Relaxed structures: Tl(0001) on N-ended Ta2N(11−21) (ε-Fe2N structure)

The metal film is strained to fit the substrate, and the learned potential PET-MAD placed it. DFT then relaxed the substrate's upper half and the film's two nearest planes, with the rest of the film rigid.

The strained film alone (40 Tl atoms), relaxed in r2SCAN+rVV10:
40
Lattice="7.2167 0 0 2.8489 14.1494 0 0 0 29.9394" pbc="T T F"
Tl 0.819 0.784 15.906
Tl 4.405 0.763 15.917
Tl 2.807 3.61 15.884
Tl 6.379 3.581 15.887
Tl 8.433 6.431 15.909
Tl 4.848 6.455 15.881
Tl 3.304 9.307 15.901
Tl 6.902 9.292 15.883
Tl 5.296 12.112 15.895
Tl 8.905 12.127 15.949
Tl 2.517 0.411 18.686
Tl 6.144 0.415 18.684
Tl 4.531 3.241 18.68
Tl 0.931 3.261 18.657
Tl 2.962 6.073 18.665
Tl 6.555 6.064 18.661
Tl 4.986 8.896 18.665
Tl 8.59 8.902 18.668
Tl 3.389 11.725 18.682
Tl 6.976 11.73 18.682
Tl 0.647 1.115 21.331
Tl 4.255 1.115 21.331
Tl 2.66 3.944 21.331
Tl 6.268 3.944 21.331
Tl 4.673 6.774 21.331
Tl 8.281 6.774 21.331
Tl 3.078 9.604 21.331
Tl 6.686 9.604 21.331
Tl 5.091 12.434 21.331
Tl 8.699 12.434 21.331
Tl 2.381 0.171 24.089
Tl 5.989 0.171 24.089
Tl 0.786 3.001 24.089
Tl 4.394 3.001 24.089
Tl 2.799 5.831 24.089
Tl 6.407 5.831 24.089
Tl 4.812 8.661 24.089
Tl 8.42 8.661 24.089
Tl 3.217 11.491 24.089
Tl 6.825 11.491 24.089

The substrate's slab alone (24 N and 48 Ta atoms), relaxed in r2SCAN+rVV10:
72
Lattice="7.2167 0 0 2.8489 14.1494 0 0 0 29.9394" pbc="T T F"
N 1.862 1.575 5.519
N 7.181 3.943 5.5
N 3.287 8.649 5.519
N 8.605 11.017 5.5
Ta 6.937 1.785 5.663
Ta 5.106 4.09 5.675
Ta 3.019 6.564 5.656
Ta 8.361 8.86 5.663
Ta 6.53 11.165 5.675
Ta 4.444 13.639 5.656
Ta 3.993 1.327 5.938
Ta 2.045 3.654 5.948
Ta 7.42 6.055 5.875
Ta 5.418 8.402 5.938
Ta 3.469 10.729 5.948
Ta 8.844 13.13 5.875
N 3.555 4.91 6.831
N 4.979 11.984 6.831
Ta 1.729 1.429 7.822
Ta 5.095 6.152 7.803
Ta 3.154 8.504 7.822
Ta 6.52 13.227 7.803
Ta 7.042 3.779 7.851
Ta 8.466 10.854 7.851
N 7.208 5.921 7.96
N 8.632 12.995 7.96
Ta 5.968 0.986 8.215
Ta 4.059 3.332 8.212
Ta 2.098 5.686 8.199
Ta 7.393 8.061 8.215
Ta 5.484 10.407 8.212
Ta 3.522 12.761 8.199
N 7.47 2.177 9.187
N 3.608 6.893 9.187
N 8.894 9.252 9.187
N 5.033 13.968 9.187
Ta 3.658 1.079 10.135
Ta 7.064 5.78 10.135
Ta 5.082 8.154 10.135
Ta 8.488 12.854 10.135
Ta 1.72 3.397 10.176
Ta 3.144 10.472 10.176
N 3.84 3.192 10.396
N 5.264 10.266 10.396
Ta 0.678 0.546 10.533
Ta 4.054 5.289 10.522
Ta 2.103 7.62 10.533
Ta 5.478 12.364 10.522
Ta 5.978 2.891 10.59
Ta 7.403 9.966 10.59
N 5.6 6.584 11.441
N 7.024 13.659 11.441
Ta 5.637 0.681 12.46
Ta 3.674 2.985 12.519
Ta 7.061 7.755 12.46
Ta 5.098 10.06 12.519
Ta 1.761 5.394 12.585
Ta 3.185 12.469 12.585
Ta 0.781 2.565 12.672
Ta 6.019 4.878 12.656
Ta 2.206 9.64 12.672
Ta 7.444 11.953 12.656
Ta 2.652 0.197 12.768
N 0.534 0.436 12.829
Ta 4.076 7.272 12.768
N 1.958 7.511 12.829
N 3.858 5.105 12.854
N 5.283 12.18 12.854
N 4.121 1.351 13.6
N 7.648 4.281 13.601
N 5.545 8.425 13.6
N 9.072 11.356 13.601

The strained film alone (40 Tl atoms), relaxed in r2SCAN+rVV10:
40
Lattice="7.2167 0 0 2.8489 14.1494 0 0 0 29.9394" pbc="T T F"
Tl 0.36 0.844 15.953
Tl 3.969 0.844 15.953
Tl 2.374 3.674 15.953
Tl 5.982 3.674 15.953
Tl 4.387 6.504 15.953
Tl 7.995 6.504 15.953
Tl 2.791 9.334 15.953
Tl 6.4 9.334 15.953
Tl 4.805 12.164 15.953
Tl 8.413 12.164 15.953
Tl 2.079 0.349 18.721
Tl 5.687 0.349 18.721
Tl 4.092 3.179 18.721
Tl 7.7 3.179 18.721
Tl 2.497 6.009 18.721
Tl 6.105 6.009 18.721
Tl 4.51 8.839 18.721
Tl 8.118 8.839 18.721
Tl 2.914 11.669 18.721
Tl 6.523 11.669 18.721
Tl 0.269 0.968 21.372
Tl 3.877 0.968 21.372
Tl 2.282 3.798 21.372
Tl 5.891 3.798 21.372
Tl 4.295 6.628 21.372
Tl 7.904 6.628 21.372
Tl 2.7 9.458 21.372
Tl 6.308 9.458 21.372
Tl 4.713 12.287 21.372
Tl 8.322 12.287 21.372
Tl 2.004 0.025 24.13
Tl 5.612 0.025 24.13
Tl 4.017 2.855 24.13
Tl 7.625 2.855 24.13
Tl 2.422 5.684 24.13
Tl 6.03 5.684 24.13
Tl 4.435 8.514 24.13
Tl 8.043 8.514 24.13
Tl 2.839 11.344 24.13
Tl 6.448 11.344 24.13
